Relaxed point defects in SiC (P63mc)

Each is one defect in a periodic cell, named by the atoms that it adds and removes. Nearby atoms may have rearranged, and its site needn't be the most stable one. Unless it was free, the lattice is the bulk crystal's, which may come from another functional.

One C vacancy (C53Si54, charge +2), relaxed in r2SCAN:
107
Lattice="9.2356 0 0 4.6178 7.9982 0 0 0 15.1064" pbc="T T T"
C 1.551 2.662 1.902
C 4.625 2.656 1.893
C 7.698 2.659 1.9
C 3.085 5.319 1.896
C 6.163 5.318 1.893
C 9.242 5.323 1.891
C 4.622 7.974 1.902
C 7.701 7.987 1.892
C 10.78 7.986 1.892
Si 9.242 1.764 2.336
Si 3.092 1.764 2.501
Si 6.152 1.762 2.499
Si 4.621 4.435 2.516
Si 7.703 4.447 2.501
Si 10.775 4.449 2.507
Si 6.171 7.094 2.504
Si 9.238 7.103 2.507
Si 12.305 7.096 2.508
C 3.073 1.791 4.394
C 6.167 1.79 4.393
C 4.618 4.44 4.407
C 7.692 4.427 4.396
C 10.778 4.435 4.401
C 6.145 7.102 4.397
C 9.238 7.103 4.403
C 12.321 7.103 4.401
Si 3.084 3.564 5.05
Si 6.147 3.562 5.05
Si 4.614 6.209 5.049
Si 10.769 6.224 5.046
Si 1.628 0.835 5.075
Si 7.593 0.825 5.082
Si 4.615 0.868 5.055
Si 9.236 3.689 5.09
Si 7.706 6.23 5.051
C 1.526 0.896 6.922
C 4.615 0.892 6.925
C 7.707 0.897 6.921
C 9.233 3.539 6.922
C 3.077 3.557 6.923
C 6.154 3.557 6.922
C 4.615 6.221 6.923
C 7.692 6.221 6.922
C 10.775 6.221 6.919
Si 1.548 2.675 7.57
Si 4.613 2.674 7.568
Si 7.68 2.675 7.569
Si 6.149 5.335 7.567
Si 12.313 5.335 7.568
Si 9.232 5.352 7.568
Si 4.615 7.989 7.57
Si 7.7 7.997 7.569
Si 10.76 7.995 7.568
C 3.069 0.01 9.447
C 6.152 0.01 9.447
C 9.228 0.01 9.446
C 4.61 2.676 9.449
C 7.689 2.675 9.445
C 10.767 2.675 9.446
C 6.149 5.341 9.448
C 9.229 5.338 9.447
C 12.307 5.341 9.449
Si 1.533 0.895 10.077
Si 4.612 0.898 10.077
Si 7.693 0.895 10.077
Si 3.074 3.561 10.077
Si 6.151 3.561 10.077
Si 9.23 3.558 10.077
Si 4.613 6.225 10.077
Si 7.687 6.225 10.077
Si 10.773 6.224 10.077
C 1.537 0.891 11.961
C 4.614 0.891 11.962
C 7.692 0.89 11.961
C 3.076 3.558 11.961
C 6.153 3.558 11.961
C 9.233 3.558 11.96
C 4.615 6.222 11.961
C 7.694 6.224 11.961
C 10.771 6.224 11.961
Si 3.078 1.778 12.582
Si 6.156 1.778 12.581
Si 9.235 1.776 12.573
Si 4.616 4.443 12.586
Si 7.694 4.442 12.58
Si 10.775 4.443 12.581
Si 6.155 7.108 12.581
Si 9.234 7.109 12.583
Si 12.314 7.108 12.581
C 3.081 1.772 14.477
C 6.157 1.771 14.477
C 9.237 1.772 14.472
C 4.619 4.439 14.478
C 7.698 4.441 14.476
C 10.776 4.442 14.477
C 6.16 7.104 14.477
C 9.236 7.106 14.473
C 12.313 7.103 14.477
Si 1.546 2.662 15.074
Si 4.621 2.661 15.098
Si 7.697 2.661 15.074
Si 3.083 5.323 15.099
Si 6.159 5.323 15.098
Si 9.239 5.329 15.097
Si 4.62 7.985 15.074
Si 7.701 7.989 15.097
Si 10.775 7.989 15.097

One C vacancy (C53Si54, charge -2), loosely relaxed in r2SCAN:
107
Lattice="9.2356 0 0 4.6178 7.9982 0 0 0 15.1064" pbc="T T T"
Si 4.646 2.647 0.013
Si 7.736 2.639 0.025
Si 3.097 5.314 0.006
Si 6.182 5.311 0.013
Si 9.255 5.317 0.008
Si 7.709 7.985 0.005
Si 10.793 7.981 0.007
C 1.606 2.665 1.837
C 4.641 7.92 1.831
C 4.674 2.633 1.895
C 7.773 2.616 1.922
C 3.111 5.3 1.89
C 6.202 5.289 1.895
C 9.265 5.312 1.894
C 7.713 7.979 1.888
C 10.802 7.969 1.895
Si 3.102 1.772 2.527
Si 6.221 1.75 2.543
Si 4.653 4.415 2.529
Si 7.742 4.399 2.546
Si 10.802 4.42 2.529
Si 6.165 7.082 2.529
Si 9.247 7.098 2.524
Si 12.34 7.081 2.528
Si 9.371 1.686 2.565
C 3.026 1.799 4.384
C 6.239 1.751 4.425
C 4.647 4.42 4.413
C 7.738 4.424 4.424
C 10.804 4.479 4.405
C 12.291 7.049 4.406
C 6.112 7.141 4.389
C 9.219 7.116 4.405
Si 1.02 1.122 4.87
Si 4.583 0.901 5.022
Si 3.077 3.549 5.013
Si 6.197 3.537 5.03
Si 4.62 6.218 5.015
Si 10.754 6.224 5.023
Si 7.656 6.253 5.017
Si 7.858 0.799 5.105
Si 9.336 3.49 5.088
C 1.462 0.934 6.893
C 4.579 0.905 6.917
C 3.056 3.569 6.918
C 6.146 3.564 6.926
C 4.596 6.234 6.921
C 10.747 6.238 6.925
C 7.665 6.252 6.915
C 7.642 0.884 6.995
C 9.213 3.61 6.993
Si 2.999 0.051 7.498
Si 4.594 2.684 7.537
Si 10.74 2.68 7.548
Si 12.289 5.349 7.54
Si 6.135 5.352 7.539
Si 6.111 0.016 7.56
Si 9.211 0.026 7.552
Si 7.683 2.679 7.56
Si 9.201 5.369 7.559
C 3.05 0.024 9.427
C 4.601 2.684 9.443
C 6.139 5.347 9.444
C 12.294 5.351 9.446
C 6.125 0.014 9.458
C 9.214 0.011 9.461
C 7.678 2.682 9.461
C 10.759 2.689 9.458
C 9.213 5.365 9.459
Si 1.521 0.904 10.064
Si 4.594 0.898 10.064
Si 7.677 0.897 10.069
Si 3.065 3.567 10.067
Si 6.144 3.566 10.07
Si 9.222 3.574 10.066
Si 4.603 6.232 10.069
Si 7.68 6.245 10.063
Si 10.755 6.236 10.071
C 1.539 0.891 11.957
C 4.615 0.892 11.958
C 7.693 0.89 11.96
C 3.079 3.56 11.958
C 6.155 3.558 11.962
C 9.234 3.561 11.957
C 4.615 6.219 11.96
C 7.694 6.224 11.956
C 10.772 6.223 11.955
Si 3.082 1.776 12.586
Si 6.162 1.775 12.593
Si 9.238 1.776 12.583
Si 4.62 4.441 12.593
Si 7.701 4.441 12.592
Si 10.776 4.446 12.584
Si 6.161 7.107 12.585
Si 9.237 7.109 12.587
Si 12.312 7.106 12.583
C 3.102 1.765 14.463
C 6.182 1.764 14.478
C 9.259 1.759 14.461
C 4.635 4.43 14.475
C 7.717 4.425 14.477
C 10.788 4.439 14.46
C 6.177 7.09 14.46
C 9.248 7.099 14.473
C 12.32 7.093 14.459
Si 1.567 2.657 15.094
Si 4.634 7.966 15.092

One C vacancy (C53Si54, charge -1, atomic moments summing to 0.4 μB), loosely relaxed in r2SCAN:
107
Lattice="9.2356 0 0 4.6178 7.9982 0 0 0 15.1064" pbc="T T T"
Si 0.005 0.008 0.009
Si 4.626 2.657 0.012
Si 3.089 5.332 0.002
Si 6.161 5.332 0.004
Si 9.243 5.332 0.001
Si 7.699 7.997 0.004
Si 10.784 7.995 0.005
C 0.01 0.013 1.896
C 4.634 2.642 1.907
C 1.57 2.686 1.859
C 7.699 2.68 1.87
C 3.102 5.329 1.887
C 6.162 5.33 1.889
C 9.247 5.33 1.89
C 7.7 7.99 1.893
C 10.79 7.988 1.895
Si 3.065 1.774 2.523
Si 6.194 1.77 2.528
Si 4.629 4.428 2.523
Si 7.699 4.446 2.519
Si 10.794 4.451 2.515
Si 6.15 7.112 2.526
Si 9.241 7.11 2.52
Si 12.334 7.108 2.528
Si 9.257 1.848 2.568
C 2.981 1.765 4.405
C 6.263 1.756 4.415
C 4.629 4.394 4.41
C 7.703 4.456 4.399
C 10.797 4.476 4.39
C 12.316 7.05 4.407
C 6.139 7.089 4.404
C 9.233 7.109 4.405
Si 4.609 0.88 5.034
Si 3.056 3.542 5.023
Si 6.191 3.536 5.028
Si 9.275 3.523 4.952
Si 4.616 6.181 5.027
Si 7.686 6.229 5.025
Si 10.773 6.221 5.027
Si 7.921 0.791 5.083
Si 1.248 0.865 5.062
C 4.608 0.89 6.919
C 6.159 3.55 6.92
C 3.065 3.551 6.918
C 9.228 3.557 6.911
C 4.61 6.212 6.925
C 7.689 6.225 6.916
C 10.764 6.221 6.919
C 1.518 0.88 6.954
C 7.685 0.87 6.966
Si 3.061 0.007 7.543
Si 4.608 2.671 7.541
Si 7.699 2.661 7.544
Si 10.754 2.665 7.544
Si 6.151 5.332 7.546
Si 9.224 5.331 7.539
Si 12.301 5.332 7.547
Si 6.143 0.001 7.554
Si 13.841 7.992 7.579
C 3.069 0.009 9.444
C 4.607 2.676 9.44
C 7.687 2.675 9.446
C 10.763 2.677 9.446
C 6.147 5.339 9.444
C 9.224 5.344 9.445
C 12.302 5.34 9.445
C 6.139 0.007 9.451
C 13.842 7.997 9.468
Si 1.532 0.894 10.069
Si 4.608 0.894 10.068
Si 7.686 0.893 10.069
Si 3.07 3.559 10.068
Si 6.151 3.559 10.068
Si 9.227 3.562 10.066
Si 4.61 6.22 10.077
Si 7.689 6.228 10.067
Si 10.765 6.227 10.069
C 1.537 0.896 11.958
C 4.614 0.895 11.956
C 7.691 0.895 11.958
C 3.075 3.56 11.958
C 6.155 3.559 11.958
C 9.232 3.563 11.956
C 4.614 6.221 11.965
C 7.693 6.228 11.957
C 10.771 6.228 11.957
Si 3.079 1.779 12.587
Si 6.155 1.778 12.588
Si 9.234 1.781 12.583
Si 4.618 4.441 12.59
Si 7.696 4.449 12.585
Si 10.773 4.449 12.584
Si 6.156 7.114 12.587
Si 9.234 7.115 12.589
Si 12.313 7.114 12.587
C 3.085 1.777 14.469
C 6.161 1.775 14.471
C 9.241 1.783 14.465
C 4.623 4.438 14.475
C 7.701 4.45 14.467
C 10.78 4.452 14.465
C 6.16 7.112 14.472
C 9.239 7.113 14.476
C 12.318 7.112 14.471
Si 1.548 2.671 15.097
Si 7.704 2.668 15.1

One Si vacancy (C54Si53, charge -4), relaxed in r2SCAN:
107
Lattice="9.2356 0 0 4.6178 7.9982 0 0 0 15.1064" pbc="T T T"
Si 3.076 0 0.012
Si 6.169 0 0.012
Si 4.621 2.651 0.04
Si 6.17 5.335 0.041
Si 9.24 5.317 0.012
Si 12.31 5.334 0.043
Si 0.006 0.002 0.066
Si 1.541 2.657 0.066
Si 7.704 2.658 0.062
C 1.679 2.732 1.825
C 7.586 2.723 1.828
C 4.625 7.825 1.824
C 4.626 2.63 1.923
C 6.188 5.337 1.922
C 9.243 5.319 1.894
C 12.298 5.337 1.922
C 7.709 7.987 1.894
C 10.781 7.99 1.894
Si 3.033 1.796 2.49
Si 6.217 1.797 2.49
Si 4.622 4.44 2.498
Si 7.708 4.373 2.49
Si 10.775 4.373 2.49
Si 6.115 7.136 2.49
Si 9.242 7.101 2.498
Si 12.369 7.138 2.491
C 3.079 1.768 4.408
C 6.164 1.769 4.408
C 4.62 4.442 4.411
C 7.706 4.437 4.409
C 10.772 4.437 4.411
C 6.164 7.112 4.409
C 9.239 7.105 4.405
C 12.316 7.112 4.411
C 9.239 1.773 4.561
Si 1.494 0.916 4.996
Si 4.619 0.897 5.004
Si 7.745 0.916 4.997
Si 3.069 3.548 5.004
Si 6.168 3.55 5.003
Si 9.237 3.499 4.998
Si 4.619 6.235 5.004
Si 7.69 6.215 5.005
Si 10.784 6.215 5.006
C 1.554 0.885 6.94
C 4.615 0.89 6.919
C 7.676 0.884 6.942
C 3.075 3.56 6.919
C 6.155 3.56 6.918
C 9.233 3.58 6.946
C 4.615 6.228 6.919
C 7.697 6.228 6.92
C 10.769 6.228 6.921
Si 3.073 0.009 7.548
Si 6.153 0.01 7.548
Si 9.231 0.019 7.538
Si 4.613 2.672 7.537
Si 7.698 2.671 7.54
Si 10.762 2.671 7.54
Si 6.154 5.343 7.537
Si 9.231 5.34 7.549
Si 12.307 5.343 7.538
C 3.075 0.011 9.448
C 6.144 0.011 9.448
C 9.227 0.013 9.446
C 4.609 2.679 9.441
C 7.686 2.681 9.447
C 10.768 2.681 9.447
C 6.149 5.347 9.441
C 12.306 5.346 9.443
C 9.228 5.353 9.448
Si 1.534 0.898 10.074
Si 4.612 0.895 10.075
Si 7.69 0.898 10.074
Si 3.073 3.565 10.078
Si 6.151 3.565 10.076
Si 9.23 3.566 10.074
Si 4.612 6.232 10.078
Si 7.694 6.233 10.075
Si 10.766 6.233 10.077
C 4.614 0.895 11.95
C 7.693 6.227 11.949
C 10.772 6.227 11.95
C 1.536 0.895 11.951
C 7.693 0.895 11.95
C 3.076 3.562 11.96
C 6.153 3.562 11.958
C 9.233 3.562 11.95
C 4.615 6.227 11.96
Si 3.077 1.775 12.605
Si 6.156 1.776 12.606
Si 9.234 1.782 12.616
Si 4.617 4.447 12.616
Si 7.699 4.449 12.606
Si 10.77 4.449 12.606
Si 6.161 7.116 12.605
Si 9.234 7.113 12.604
Si 12.309 7.116 12.606
C 3.082 1.768 14.461
C 6.157 1.77 14.46
C 9.237 1.778 14.46
C 4.62 4.443 14.491
C 7.702 4.447 14.46
C 10.774 4.446 14.462
C 6.167 7.112 14.462
C 9.238 7.107 14.476
C 12.31 7.111 14.462

One Si vacancy (C54Si53, charge -3, atomic moments summing to 0.5 μB), loosely relaxed in r2SCAN:
107
Lattice="9.2356 0 0 4.6178 7.9982 0 0 0 15.1064" pbc="T T T"
Si 1.544 2.661 0.047
Si 4.615 2.657 0.021
Si 7.711 2.657 0.01
Si 6.163 5.34 0.025
Si 9.243 5.322 0.007
Si 12.309 5.336 0.033
Si 7.695 7.997 0.009
Si 10.786 7.994 0.007
Si 4.623 7.987 0.061
C 1.672 2.732 1.828
C 7.567 2.739 1.824
C 4.625 7.828 1.826
C 4.638 2.645 1.904
C 6.186 5.32 1.908
C 9.25 5.322 1.893
C 12.302 5.331 1.915
C 7.71 7.985 1.893
C 10.786 7.981 1.893
Si 3.034 1.779 2.504
Si 6.198 1.758 2.523
Si 4.619 4.445 2.507
Si 7.721 4.417 2.521
Si 10.782 4.388 2.505
Si 6.119 7.134 2.497
Si 9.243 7.103 2.508
Si 12.373 7.127 2.5
C 3.079 1.768 4.407
C 6.165 1.767 4.417
C 4.621 4.44 4.411
C 7.707 4.437 4.417
C 10.773 4.436 4.413
C 6.163 7.11 4.407
C 9.241 7.104 4.407
C 12.317 7.11 4.412
C 9.233 1.777 4.547
Si 1.488 0.916 5
Si 4.616 0.893 5.016
Si 7.748 0.911 5.012
Si 3.07 3.549 5.012
Si 9.24 3.498 5.014
Si 6.165 3.551 5.016
Si 4.62 6.233 5.011
Si 7.69 6.22 5.016
Si 10.785 6.215 5.016
C 1.552 0.885 6.937
C 4.615 0.89 6.922
C 7.677 0.883 6.946
C 3.076 3.559 6.92
C 6.155 3.559 6.922
C 9.233 3.58 6.949
C 4.616 6.227 6.92
C 7.697 6.227 6.922
C 10.77 6.227 6.923
Si 3.072 0.009 7.549
Si 9.231 0.016 7.541
Si 4.613 2.672 7.542
Si 7.699 2.67 7.546
Si 10.763 2.67 7.543
Si 6.154 5.343 7.542
Si 12.308 5.342 7.541
Si 6.153 0.008 7.552
Si 9.231 5.34 7.552
C 3.074 0.012 9.449
C 6.144 0.012 9.45
C 9.227 0.014 9.447
C 4.61 2.679 9.444
C 10.768 2.681 9.448
C 6.15 5.346 9.444
C 12.306 5.346 9.443
C 7.686 2.681 9.45
C 9.227 5.352 9.45
Si 1.534 0.899 10.072
Si 4.612 0.895 10.073
Si 7.689 0.898 10.072
Si 3.073 3.565 10.073
Si 6.151 3.565 10.074
Si 9.23 3.567 10.072
Si 4.612 6.232 10.073
Si 7.694 6.233 10.073
Si 10.767 6.233 10.073
C 10.772 6.227 11.949
C 1.536 0.896 11.953
C 4.615 0.895 11.952
C 7.692 0.895 11.953
C 3.076 3.562 11.957
C 6.152 3.563 11.958
C 9.232 3.562 11.953
C 4.615 6.228 11.957
C 7.694 6.227 11.951
Si 3.077 1.778 12.597
Si 6.155 1.778 12.596
Si 9.234 1.781 12.604
Si 4.615 4.449 12.605
Si 7.698 4.449 12.596
Si 10.771 4.45 12.597
Si 6.16 7.116 12.597
Si 9.236 7.112 12.595
Si 12.309 7.115 12.598
C 3.08 1.769 14.458
C 6.155 1.773 14.462
C 9.242 1.772 14.466
C 4.617 4.446 14.484
C 7.699 4.449 14.462
C 10.773 4.446 14.459
C 6.167 7.114 14.457
C 9.237 7.109 14.472
C 12.309 7.111 14.459

One interstitial C atom (C55Si54, charge +2), loosely relaxed in r2SCAN:
109
Lattice="9.2356 0 0 4.6178 7.9982 0 0 0 15.1064" pbc="T T T"
C 3.136 0.048 1.818
C 9.188 0.047 1.811
C 6.163 0.005 1.889
C 4.637 2.691 1.873
C 7.69 2.694 1.874
C 10.78 2.678 1.875
C 3.085 5.343 1.876
C 9.243 5.343 1.878
C 6.163 5.362 1.869
Si 6.158 7.195 2.142
Si 3.096 1.819 2.472
Si 6.162 1.789 2.5
Si 9.224 1.818 2.474
Si 4.618 4.467 2.486
Si 7.705 4.469 2.491
Si 10.779 4.459 2.496
Si 9.243 7.114 2.493
Si 12.315 7.114 2.49
C 6.156 7.632 3.954
C 3.12 1.819 4.378
C 6.162 1.767 4.395
C 9.206 1.819 4.38
C 4.617 4.407 4.387
C 7.704 4.41 4.392
C 10.778 4.455 4.396
C 9.224 7.111 4.404
C 12.333 7.11 4.401
C 6.163 6.646 4.768
Si 4.627 0.897 5.043
Si 7.694 0.897 5.041
Si 6.16 3.53 5.042
Si 3.069 3.575 5.042
Si 9.243 3.574 5.04
Si 10.775 6.232 5.038
Si 1.541 1.163 5.062
Si 4.433 6.073 5.161
Si 7.884 6.072 5.169
C 1.539 0.888 6.893
C 4.617 0.9 6.916
C 7.694 0.899 6.915
C 3.073 3.565 6.919
C 6.155 3.563 6.916
C 9.238 3.564 6.92
C 10.774 6.23 6.923
C 4.591 6.208 6.981
C 7.722 6.21 6.988
Si 3.09 0.015 7.561
Si 6.154 0.015 7.561
Si 9.218 0.015 7.558
Si 4.614 2.678 7.561
Si 7.692 2.678 7.56
Si 10.771 2.683 7.571
Si 6.155 5.324 7.588
Si 9.261 5.33 7.604
Si 12.282 5.331 7.602
C 3.069 0.022 9.438
C 6.15 0.02 9.441
C 9.231 0.022 9.436
C 4.61 2.689 9.441
C 7.689 2.688 9.44
C 10.767 2.683 9.443
C 6.149 5.349 9.455
C 9.236 5.349 9.465
C 12.299 5.349 9.464
Si 1.535 0.903 10.07
Si 4.614 0.908 10.067
Si 7.691 0.908 10.067
Si 3.074 3.569 10.076
Si 6.153 3.569 10.075
Si 9.23 3.569 10.075
Si 4.613 6.24 10.072
Si 7.692 6.239 10.073
Si 10.77 6.242 10.082
C 4.615 0.908 11.948
C 7.694 0.908 11.948
C 1.537 0.91 11.951
C 3.075 3.576 11.95
C 6.154 3.572 11.954
C 9.234 3.576 11.95
C 4.615 6.242 11.952
C 7.694 6.243 11.953
C 10.772 6.24 11.952
Si 3.08 1.8 12.563
Si 6.157 1.792 12.572
Si 9.234 1.801 12.562
Si 4.616 4.46 12.568
Si 7.696 4.46 12.568
Si 10.775 4.462 12.573
Si 6.156 7.128 12.565
Si 9.24 7.126 12.564
Si 12.309 7.126 12.564
C 3.084 1.807 14.449
C 9.234 1.808 14.446
C 9.247 7.122 14.449
C 12.305 7.121 14.447
C 6.159 1.791 14.462
C 4.618 4.461 14.457
C 7.7 4.462 14.457
C 10.776 4.461 14.462
C 6.158 7.135 14.469
Si 3.113 0.033 15.029
Si 9.206 0.034 15.026
Si 6.161 0.012 15.087
Si 4.629 2.683 15.079
Si 7.695 2.685 15.08
Si 10.779 2.683 15.076
Si 6.161 5.332 15.057
Si 9.241 5.346 15.081
Si 12.317 5.346 15.08

One interstitial C atom (C55Si54, charge +4), loosely relaxed in r2SCAN:
109
Lattice="9.2356 0 0 4.6178 7.9982 0 0 0 15.1064" pbc="T T T"
Si 6.198 0.005 0.001
Si 7.72 2.646 0
Si 6.352 7.008 1.563
C 3.193 0.039 1.797
C 6.19 5.226 1.801
C 7.726 2.642 1.897
C 1.562 2.666 1.893
C 4.639 2.663 1.895
C 3.102 5.326 1.895
C 9.255 5.331 1.882
C 10.825 7.995 1.898
C 4.742 7.932 2.286
Si 3.095 1.792 2.515
Si 6.17 1.779 2.539
Si 4.625 4.437 2.52
Si 7.731 4.44 2.518
Si 10.783 4.453 2.531
Si 9.268 7.1 2.516
Si 9.264 1.914 2.607
Si 12.229 7.033 2.609
C 5.49 7.505 3.348
C 3.068 1.798 4.399
C 6.141 1.799 4.413
C 4.609 4.462 4.404
C 7.656 4.484 4.397
C 10.753 4.467 4.414
C 9.186 7.146 4.396
C 9.204 1.853 4.459
C 12.242 7.121 4.463
C 6.079 7.177 4.469
Si 4.603 0.921 5.057
Si 7.658 0.928 5.081
Si 1.523 1.102 5.133
Si 3.056 3.583 5.053
Si 6.139 3.571 5.062
Si 9.205 3.627 5.086
Si 4.437 6.149 5.137
Si 7.726 6.214 5.074
Si 10.706 6.231 5.083
C 4.603 0.914 6.925
C 7.678 0.915 6.941
C 3.063 3.581 6.926
C 6.141 3.579 6.931
C 9.214 3.596 6.949
C 10.744 6.247 6.947
C 7.664 6.258 6.923
C 1.525 0.919 6.952
C 4.599 6.248 6.955
Si 3.075 0.035 7.574
Si 6.137 0.032 7.576
Si 9.208 0.038 7.579
Si 4.604 2.69 7.565
Si 7.676 2.694 7.574
Si 10.757 2.718 7.584
Si 6.142 5.348 7.573
Si 9.211 5.367 7.584
Si 12.276 5.35 7.583
C 4.611 2.693 9.446
C 3.075 0.025 9.455
C 6.151 0.026 9.457
C 9.229 0.024 9.457
C 7.689 2.693 9.455
C 10.769 2.693 9.458
C 6.153 5.357 9.454
C 9.224 5.361 9.467
C 12.309 5.357 9.457
Si 1.539 0.905 10.06
Si 4.62 0.914 10.066
Si 7.691 0.912 10.066
Si 3.08 3.575 10.064
Si 6.153 3.571 10.067
Si 9.231 3.572 10.067
Si 4.621 6.241 10.063
Si 7.691 6.244 10.068
Si 10.775 6.245 10.067
C 3.086 3.569 11.944
C 1.556 0.893 11.975
C 4.633 0.901 11.957
C 7.71 0.899 11.964
C 6.171 3.562 11.957
C 9.257 3.562 11.957
C 4.639 6.229 11.977
C 7.72 6.223 11.977
C 10.795 6.224 11.958
Si 9.251 1.788 12.545
Si 6.19 7.107 12.512
Si 12.328 7.115 12.543
Si 3.105 1.801 12.551
Si 6.172 1.785 12.575
Si 4.627 4.431 12.552
Si 7.721 4.429 12.557
Si 10.795 4.446 12.573
Si 9.274 7.12 12.556
C 3.11 1.811 14.44
C 4.617 4.419 14.442
C 7.75 4.408 14.443
C 9.306 7.101 14.441
C 6.186 1.772 14.479
C 9.274 1.778 14.493
C 10.804 4.442 14.472
C 12.346 7.095 14.488
C 6.222 7.085 14.639
Si 0.009 0.007 14.833
Si 3.255 0.083 15.016
Si 6.184 5.155 15.018
Si 1.582 2.677 15.102
Si 4.651 2.658 15.102
Si 3.103 5.308 15.104
Si 9.271 5.324 15.088

One interstitial C atom (C55Si54, charge -2), loosely relaxed in r2SCAN:
109
Lattice="9.2356 0 0 4.6178 7.9982 0 0 0 15.1064" pbc="T T T"
Si 0.011 0.016 0.005
Si 4.56 2.629 0.004
Si 3.047 5.269 0.008
Si 6.142 5.318 -0.001
C 2.045 2.398 1.207
C 4.675 2.62 1.912
C 7.699 2.627 1.889
C 3.06 5.281 1.917
C 6.153 5.308 1.89
C 9.253 5.302 1.884
C 7.731 7.936 1.911
C 4.62 7.991 1.908
C 10.788 7.963 1.899
Si 3.095 1.749 2.507
Si 6.175 1.75 2.523
C 10.658 2.684 2.459
Si 4.617 4.395 2.509
Si 7.704 4.413 2.499
Si 6.173 7.102 2.508
Si 9.245 7.075 2.519
Si 12.319 7.078 2.522
Si 9.165 1.745 2.649
Si 10.747 4.461 2.651
C 6.166 1.749 4.425
C 4.617 4.424 4.407
C 7.698 4.426 4.401
C 6.158 7.097 4.404
C 9.247 7.093 4.422
C 12.31 7.095 4.426
C 3.123 1.744 4.451
C 9.183 1.737 4.52
C 10.769 4.482 4.521
Si 1.545 0.887 5.027
Si 3.076 3.532 5.038
Si 6.155 3.536 5.019
Si 4.618 6.207 5.023
Si 7.697 6.212 5.019
Si 4.631 0.871 5.055
Si 7.673 0.863 5.084
Si 9.228 3.543 5.055
Si 10.773 6.231 5.083
C 1.537 0.878 6.924
C 4.628 0.872 6.94
C 3.079 3.548 6.93
C 6.154 3.547 6.914
C 9.224 3.551 6.943
C 4.616 6.212 6.914
C 7.693 6.212 6.914
C 7.679 0.871 6.955
C 10.772 6.229 6.955
Si 4.614 2.658 7.546
Si 10.769 2.661 7.546
Si 6.152 5.326 7.547
Si 12.31 5.33 7.55
Si 7.693 7.993 7.545
Si 13.848 7.99 7.548
Si 7.685 2.658 7.556
Si 9.229 5.332 7.557
Si 10.77 7.991 7.572
C 4.613 2.664 9.431
C 7.681 2.662 9.441
C 10.764 2.666 9.432
C 6.148 5.33 9.443
C 9.224 5.337 9.442
C 12.309 5.335 9.433
C 7.689 7.994 9.431
C 10.772 7.991 9.428
C 13.843 7.992 9.432
Si 1.528 0.879 10.047
Si 4.63 0.873 10.036
Si 3.075 3.556 10.047
Si 7.683 0.874 10.059
Si 6.148 3.547 10.074
Si 9.223 3.552 10.056
Si 4.61 6.217 10.074
Si 7.689 6.219 10.074
Si 10.773 6.226 10.058
C 1.529 0.879 11.913
C 4.65 0.86 11.882
C 7.678 0.867 11.922
C 3.076 3.553 11.91
C 9.22 3.552 11.922
C 10.773 6.23 11.918
C 6.148 3.545 11.957
C 4.612 6.212 11.957
C 7.69 6.217 11.957
Si 3.125 1.739 12.464
Si 9.201 1.759 12.519
Si 10.764 4.46 12.515
Si 6.153 1.758 12.585
Si 4.607 4.426 12.592
Si 7.69 4.433 12.591
Si 6.153 7.107 12.591
Si 9.24 7.104 12.581
Si 12.306 7.098 12.589
C 3.167 1.703 14.248
C 9.185 1.76 14.368
C 10.75 4.46 14.356
C 6.15 1.762 14.473
C 4.601 4.422 14.477
C 7.687 4.431 14.478
C 6.148 7.104 14.474
C 9.232 7.095 14.47
C 12.313 7.085 14.479
Si 1.587 2.61 14.727
Si 3.063 0.03 15.102
Si 7.698 2.638 15.09
Si 9.244 5.307 15.088
Si 10.774 7.976 15.103
